Relaxed structures: Sc2Rh5B2Si

In Sc2Rh5B2Si, one B atom in 8 was replaced by C or Ga. All runs used one cell of 40 atoms, in which the atoms and the lattice relaxed.

Sc2Rh5B2Si (P4/mbm), relaxed in r2SCAN:
{"group": "P4/mbm", "cell": {"a": 9.107, "c": 3.104}, "sites": [["B", "4g", 0.1241, 0.3759, 0], ["Rh", "2c", 0, 0.5, 0.5], ["Rh", "8j", 0.071, 0.2123, 0.5], ["Sc", "4g", 0.1745, 0.6745, 0], ["Si", "2a", 0, 0, 0]]}

Sc2Rh5B2Si (P4/mbm), relaxed in PBEsol:
{"group": "P4/mbm", "cell": {"a": 9.062, "c": 3.087}, "sites": [["B", "4g", 0.124, 0.376, 0], ["Rh", "2c", 0, 0.5, 0.5], ["Rh", "8j", 0.0707, 0.2123, 0.5], ["Sc", "4g", 0.1746, 0.6746, 0], ["Si", "2a", 0, 0, 0]]}

Sc2Rh5B2Si (P4/mbm), relaxed in HSE06:
{"group": "P4/mbm", "cell": {"a": 9.082, "c": 3.088}, "sites": [["B", "4g", 0.124, 0.376, 0], ["Rh", "2c", 0, 0.5, 0.5], ["Rh", "8j", 0.071, 0.2123, 0.5], ["Sc", "4g", 0.1745, 0.6745, 0], ["Si", "2a", 0, 0, 0]]}

C substituting for B in Sc2Rh5B2Si (P4/mbm), 1 in 8, relaxed in r2SCAN:
{"group": "Amm2", "cell": {"a": 6.232, "b": 12.851, "c": 12.838}, "sites": [["B", "2a", 0, 0, 0.1257], ["B", "2b", 0.5, 0, 0.1212], ["B", "2b", 0.5, 0, 0.8769], ["B", "4d", 0, 0.1235, 0.5002], ["B", "4e", 0.5, 0.1242, 0.4999], ["C", "2a", 0, 0, 0.8745], ["Rh", "4c", 0.2427, 0, 0.999], ["Rh", "4c", 0.2506, 0, 0.4999], ["Rh", "8f", 0.2477, 0.1069, 0.8212], ["Rh", "8f", 0.2501, 0.1797, 0.3917], ["Rh", "8f", 0.2502, 0.1083, 0.1789], ["Rh", "8f", 0.2502, 0.1791, 0.6087], ["Sc", "2a", 0, 0, 0.3259], ["Sc", "2a", 0, 0, 0.6748], ["Sc", "2b", 0.5, 0, 0.3245], ["Sc", "2b", 0.5, 0, 0.6742], ["Sc", "4d", 0, 0.1761, 0.0006], ["Sc", "4e", 0.5, 0.174, 0.0006], ["Si", "4d", 0, 0.2487, 0.2494], ["Si", "4e", 0.5, 0.2489, 0.7506]]}

C substituting for B in Sc2Rh5B2Si (P4/mbm), 1 in 8, relaxed in PBEsol:
{"group": "Amm2", "cell": {"a": 6.197, "b": 12.788, "c": 12.774}, "sites": [["B", "2a", 0, 0, 0.126], ["B", "2b", 0.5, 0, 0.1208], ["B", "2b", 0.5, 0, 0.8773], ["B", "4d", 0, 0.1233, 0.5002], ["B", "4e", 0.5, 0.1241, 0.4999], ["C", "2a", 0, 0, 0.8747], ["Rh", "4c", 0.2414, 0, 0.9989], ["Rh", "4c", 0.2508, 0, 0.4999], ["Rh", "8f", 0.2462, 0.107, 0.8214], ["Rh", "8f", 0.25, 0.1796, 0.3916], ["Rh", "8f", 0.2505, 0.1789, 0.6088], ["Rh", "8f", 0.2506, 0.1084, 0.1787], ["Sc", "2a", 0, 0, 0.3258], ["Sc", "2a", 0, 0, 0.6745], ["Sc", "2b", 0.5, 0, 0.3245], ["Sc", "2b", 0.5, 0, 0.6746], ["Sc", "4d", 0, 0.1763, 0.0009], ["Sc", "4e", 0.5, 0.1738, 0.0001], ["Si", "4d", 0, 0.2487, 0.2493], ["Si", "4e", 0.5, 0.2489, 0.7506]]}

C substituting for B in Sc2Rh5B2Si (P4/mbm), 1 in 8, relaxed in HSE06:
{"group": "Amm2", "cell": {"a": 6.203, "b": 12.81, "c": 12.798}, "sites": [["B", "2a", 0, 0, 0.1256], ["B", "2b", 0.5, 0, 0.1212], ["B", "2b", 0.5, 0, 0.877], ["B", "4d", 0, 0.1234, 0.5002], ["B", "4e", 0.5, 0.1241, 0.4999], ["C", "2a", 0, 0, 0.8748], ["Rh", "4c", 0.2425, 0, 0.9988], ["Rh", "4c", 0.2506, 0, 0.4998], ["Rh", "8f", 0.247, 0.1067, 0.8212], ["Rh", "8f", 0.2501, 0.1083, 0.1789], ["Rh", "8f", 0.2501, 0.1798, 0.3917], ["Rh", "8f", 0.2502, 0.1791, 0.6087], ["Sc", "2a", 0, 0, 0.3259], ["Sc", "2a", 0, 0, 0.6747], ["Sc", "2b", 0.5, 0, 0.3245], ["Sc", "2b", 0.5, 0, 0.6742], ["Sc", "4d", 0, 0.1761, 0.0006], ["Sc", "4e", 0.5, 0.174, 0.0007], ["Si", "4d", 0, 0.2488, 0.2494], ["Si", "4e", 0.5, 0.2489, 0.7506]]}

Ga substituting for B in Sc2Rh5B2Si (P4/mbm), 1 in 8, relaxed in r2SCAN:
{"group": "Amm2", "cell": {"a": 6.317, "b": 12.899, "c": 12.923}, "sites": [["B", "2a", 0, 0, 0.1198], ["B", "2b", 0.5, 0, 0.1299], ["B", "2b", 0.5, 0, 0.8754], ["B", "4d", 0, 0.1244, 0.4985], ["B", "4e", 0.5, 0.1233, 0.4996], ["Ga", "2a", 0, 0, 0.8755], ["Rh", "4c", 0.2496, 0, 0.5001], ["Rh", "4c", 0.2734, 0, 0.0046], ["Rh", "8f", 0.2483, 0.1081, 0.1809], ["Rh", "8f", 0.2493, 0.178, 0.3921], ["Rh", "8f", 0.2494, 0.1796, 0.6073], ["Rh", "8f", 0.2739, 0.115, 0.8176], ["Sc", "2a", 0, 0, 0.3249], ["Sc", "2a", 0, 0, 0.6682], ["Sc", "2b", 0.5, 0, 0.3274], ["Sc", "2b", 0.5, 0, 0.6717], ["Sc", "4d", 0, 0.1758, 0.0047], ["Sc", "4e", 0.5, 0.1782, 0.0021], ["Si", "4d", 0, 0.2488, 0.7507], ["Si", "4e", 0.5, 0.2456, 0.2478]]}

Ga substituting for B in Sc2Rh5B2Si (P4/mbm), 1 in 8, relaxed in PBEsol:
{"group": "Amm2", "cell": {"a": 6.287, "b": 12.832, "c": 12.855}, "sites": [["B", "2a", 0, 0, 0.119], ["B", "2b", 0.5, 0, 0.1303], ["B", "2b", 0.5, 0, 0.8753], ["B", "4d", 0, 0.1243, 0.4987], ["B", "4e", 0.5, 0.1231, 0.4997], ["Ga", "2a", 0, 0, 0.8754], ["Rh", "4c", 0.2494, 0, 0.5001], ["Rh", "4c", 0.274, 0, 0.0045], ["Rh", "8f", 0.2474, 0.1082, 0.1807], ["Rh", "8f", 0.249, 0.1794, 0.6074], ["Rh", "8f", 0.2495, 0.1778, 0.392], ["Rh", "8f", 0.2746, 0.1153, 0.8178], ["Sc", "2a", 0, 0, 0.325], ["Sc", "2a", 0, 0, 0.6686], ["Sc", "2b", 0.5, 0, 0.3273], ["Sc", "2b", 0.5, 0, 0.6715], ["Sc", "4d", 0, 0.1757, 0.0038], ["Sc", "4e", 0.5, 0.1784, 0.0026], ["Si", "4d", 0, 0.2485, 0.751], ["Si", "4e", 0.5, 0.245, 0.2476]]}

Ga substituting for B in Sc2Rh5B2Si (P4/mbm), 1 in 8, relaxed in HSE06:
{"group": "Amm2", "cell": {"a": 6.284, "b": 12.868, "c": 12.894}, "sites": [["B", "2a", 0, 0, 0.12], ["B", "2b", 0.5, 0, 0.1294], ["B", "2b", 0.5, 0, 0.8754], ["B", "4d", 0, 0.1243, 0.4984], ["B", "4e", 0.5, 0.1232, 0.4996], ["Ga", "2a", 0, 0, 0.8757], ["Rh", "4c", 0.2498, 0, 0.5001], ["Rh", "4c", 0.273, 0, 0.0047], ["Rh", "8f", 0.249, 0.1081, 0.181], ["Rh", "8f", 0.2494, 0.178, 0.392], ["Rh", "8f", 0.2499, 0.1797, 0.6073], ["Rh", "8f", 0.2731, 0.1151, 0.8175], ["Sc", "2a", 0, 0, 0.3248], ["Sc", "2a", 0, 0, 0.6678], ["Sc", "2b", 0.5, 0, 0.3273], ["Sc", "2b", 0.5, 0, 0.6719], ["Sc", "4d", 0, 0.176, 0.0054], ["Sc", "4e", 0.5, 0.178, 0.0015], ["Si", "4d", 0, 0.2491, 0.7507], ["Si", "4e", 0.5, 0.2458, 0.2479]]}
